Relaxed point defects in SiSnGe2 (I-42d)

Each is one defect in a periodic cell, named by the atoms that it adds and removes. Nearby atoms may have rearranged, and its site needn't be the most stable one. Unless it was free, the lattice is the bulk crystal's, which may come from another functional.

One Sn vacancy (Ge32Si16Sn15), relaxed in r2SCAN:
63
Lattice="-11.6732 0 0 0 -11.6732 0 17.5097 17.5097 11.5758" pbc="T T T"
Sn -8.758 -8.756 0.018
Si 0 -5.837 0
Sn -2.915 -2.917 0.018
Si -5.837 0 0
Si 0 0 0.026
Ge -7.088 -7.29 1.442
Ge -4.585 -4.383 1.442
Ge -1.253 -7.342 1.465
Ge 1.253 -4.331 1.465
Ge -1.26 -1.454 1.489
Ge -7.143 -1.45 1.464
Ge -4.53 1.45 1.464
Ge 1.26 1.454 1.489
Sn -2.91 -5.842 2.878
Sn 2.91 -5.831 2.878
Si -5.848 -2.913 2.889
Si -5.825 2.913 2.889
Si 0.028 -2.844 2.988
Sn -2.838 0.039 2.991
Sn 2.838 -0.039 2.991
Si -0.028 2.844 2.988
Ge -1.464 -4.185 4.332
Ge 4.353 -4.171 4.334
Ge -4.377 -1.651 4.325
Ge 4.377 1.651 4.325
Ge -4.353 4.171 4.334
Ge 1.464 4.185 4.332
Ge 1.292 -1.489 4.632
Ge -1.292 1.489 4.632
Si -2.899 -2.892 5.771
Sn 5.837 0 5.786
Si -2.892 2.899 5.805
Si 2.899 2.892 5.771
Sn 0 5.837 5.79
Sn 5.837 5.837 5.788
Si 2.892 8.774 5.805
Ge 1.489 1.292 6.944
Ge 10.184 10.381 6.944
Ge 7.488 1.464 7.244
Ge 4.171 4.353 7.242
Ge 7.502 7.32 7.242
Ge 4.185 10.209 7.244
Ge 10.022 4.377 7.25
Ge 1.651 7.296 7.25
Sn 11.712 2.838 8.584
Sn 11.634 8.835 8.584
Si 8.829 11.645 8.588
Si 2.844 11.701 8.588
Sn 5.831 2.91 8.698
Si 2.913 5.825 8.686
Si 8.76 5.848 8.686
Sn 5.842 8.764 8.698
Ge 13.123 4.53 10.112
Ge 7.29 4.585 10.134
Ge 4.383 7.088 10.134
Ge 10.223 7.143 10.112
Ge 7.342 10.421 10.111
Ge 13.127 10.413 10.087
Ge 4.331 12.926 10.111
Ge 10.219 12.933 10.087
Sn 14.59 8.758 11.558
Si 11.673 11.673 11.55
Sn 8.756 14.588 11.558
